Relaxed structures from a DFT study of an interstitial O2 molecule in amorphous Ga-Zn oxide (Ga:Zn = 1:5)

They can include metastable forms and reference structures, such as a clean host or a free molecule. Learned potentials proposed many of the starting structures, and made any amorphous part.

A periodic cell (Ga12O80Zn60, charge -2), relaxed in HSE06:
152
Lattice="12.244 0 0 0 12.244 0 0 0 12.244" pbc="T T T"
O 2.66 9.733 0.082
Ga 1.029 3.548 0.274
O 10.3 9.853 0.33
O 5.021 11.99 0.253
Ga 3.765 8.26 0.432
Zn 5.761 10.203 0.385
O 0.941 5.313 0.716
O 0.179 0.28 0.755
Ga 8.782 8.939 0.759
O 9.685 2.425 0.878
Zn 2.882 5.642 1.177
Zn 5.93 4.12 1.272
Zn 11.521 6.229 1.352
Zn 11.224 11.208 1.511
O 9.706 5.613 1.583
O 5.155 8.87 1.682
O 3.133 1.326 1.788
O 0.573 2.77 1.831
O 0.33 9.817 1.815
Zn 5.201 0.7 1.941
O 4.152 4.486 1.938
O 2.763 7.509 1.919
Zn 2.222 10.073 1.925
Ga 1.267 1.072 1.998
O 9.462 11.963 1.978
O 6.136 2.384 2.199
Ga 9.599 1.544 2.445
O 6.504 5.973 2.504
O 8.239 9.007 2.542
Zn 6.577 7.886 2.732
Zn 8.405 5.638 2.973
Zn 7.957 11.098 2.962
Zn 3.654 2.847 3.139
O 12.142 6.844 3.097
O 6.016 11.536 3.051
Zn 12.023 8.82 3.292
Zn 4.92 9.903 3.347
Zn 4.957 5.363 3.544
O 3.126 10.564 3.527
O 0.934 0.283 3.607
O 10.878 2.155 3.64
Zn 0.138 3.559 3.589
Zn 1.899 7.099 3.562
O 8.321 1.572 3.722
Ga 6.807 2.722 3.944
O 2.036 3.73 3.988
O 5.168 3.623 4.434
O 7.945 4.224 4.359
Zn 10.746 6.471 4.443
O 8.796 6.846 4.543
O 5.927 8.628 4.504
Zn 8.991 8.86 4.501
Zn 2.549 0.165 4.59
O 3.47 6.239 4.615
O 4.079 1.24 4.654
O 10.863 9.11 4.743
Zn 11.767 0.867 4.782
Zn 9.659 3.32 4.783
O 11.17 4.574 4.769
O 1.204 8.472 4.814
O 8.203 10.909 4.869
Zn 5.66 12.208 4.854
Zn 2.494 9.795 5.206
Ga 2.645 4.744 5.348
Zn 8.655 0.586 5.45
O 6.607 1.557 5.512
Zn 7.598 5.653 5.734
Zn 4.744 7.514 5.652
Zn 6.92 9.752 5.885
O 10.496 0.127 6.05
Ga 4.866 2.384 6.066
Ga 12.134 8.555 6.13
O 0.393 1.798 6.32
O 2.106 11.43 6.278
O 11.233 6.932 6.399
O 3.68 8.905 6.42
O 5.565 11.022 6.425
O 9.25 2.59 6.532
O 3.522 3.651 6.564
Zn 11.648 4.959 6.624
O 5.866 6.263 6.62
O 1.352 5.005 6.669
O 8.617 9.099 6.763
Zn 9.929 10.686 6.824
Zn 1.71 2.901 7.1
Zn 0.401 11.969 7.105
O 6.086 3.399 7.212
O 11.811 10.065 7.193
Zn 9.607 7.47 7.3
Zn 3.749 11.313 7.318
Zn 10.954 1.983 7.441
Ga 7.626 2.499 7.382
O 4.414 1 7.519
O 8.435 5.951 7.542
Zn 4.835 4.841 7.613
O 7.817 0.77 7.922
O 1.096 8.047 7.86
Zn 6.129 12.232 7.872
Ga 2.886 8.557 8.012
O 11.041 3.962 8.16
Zn 1.652 6.151 8.191
Zn 6.8 6.841 8.283
O 3.488 6.909 8.516
O 11.948 0.619 8.708
Zn 9.291 4.743 8.777
O 9.544 11.042 8.842
O 2.123 2.596 8.914
Zn 11.966 9.023 8.908
Zn 8.557 9.457 8.897
O 3.357 10.07 8.97
O 10.196 8.186 9.108
O 6.857 8.653 9.1
Zn 3.776 1.579 9.231
O 7.892 3.347 9.191
O 4.404 4.48 9.475
Zn 8.775 0.53 9.614
O 5.776 11.519 9.63
Zn 5.235 9.702 9.663
Zn 0.952 1.437 9.943
O 8.919 2.606 9.931
O 1.101 5.349 9.862
Zn 11.209 11.431 9.864
Zn 11.647 4.305 9.992
Zn 2.635 4.058 10.077
O 6.35 6.109 10.054
Zn 4.396 6.381 10.163
Zn 6.115 4.003 10.311
O 0.363 10.126 10.393
O 2.532 0.438 10.597
O 9.979 5.281 10.558
O 5.027 2.022 10.707
Zn 2.304 10.762 10.68
Zn 10.245 7.212 10.752
Ga 5.889 0.43 11.025
Zn 6.875 7.763 10.962
O 10.198 0.256 11.081
O 12.228 2.82 11.137
O 5.148 8.67 11.329
O 7.627 0.721 11.399
Zn 1.248 6.542 11.383
O 3.212 6.713 11.678
Zn 8.241 2.487 11.87
O 2.7 3.347 11.867
O 8.536 7.449 11.91
O 11.839 7.401 11.891
Zn 3.42 1.527 12.029
O 7.171 4.126 12.038
Zn 12.166 9.29 12.138
Zn 11.136 1.543 12.152
Zn 8.764 5.345 12.171
O 7.618 10.151 12.239
Zn 8.885 11.619 12.206
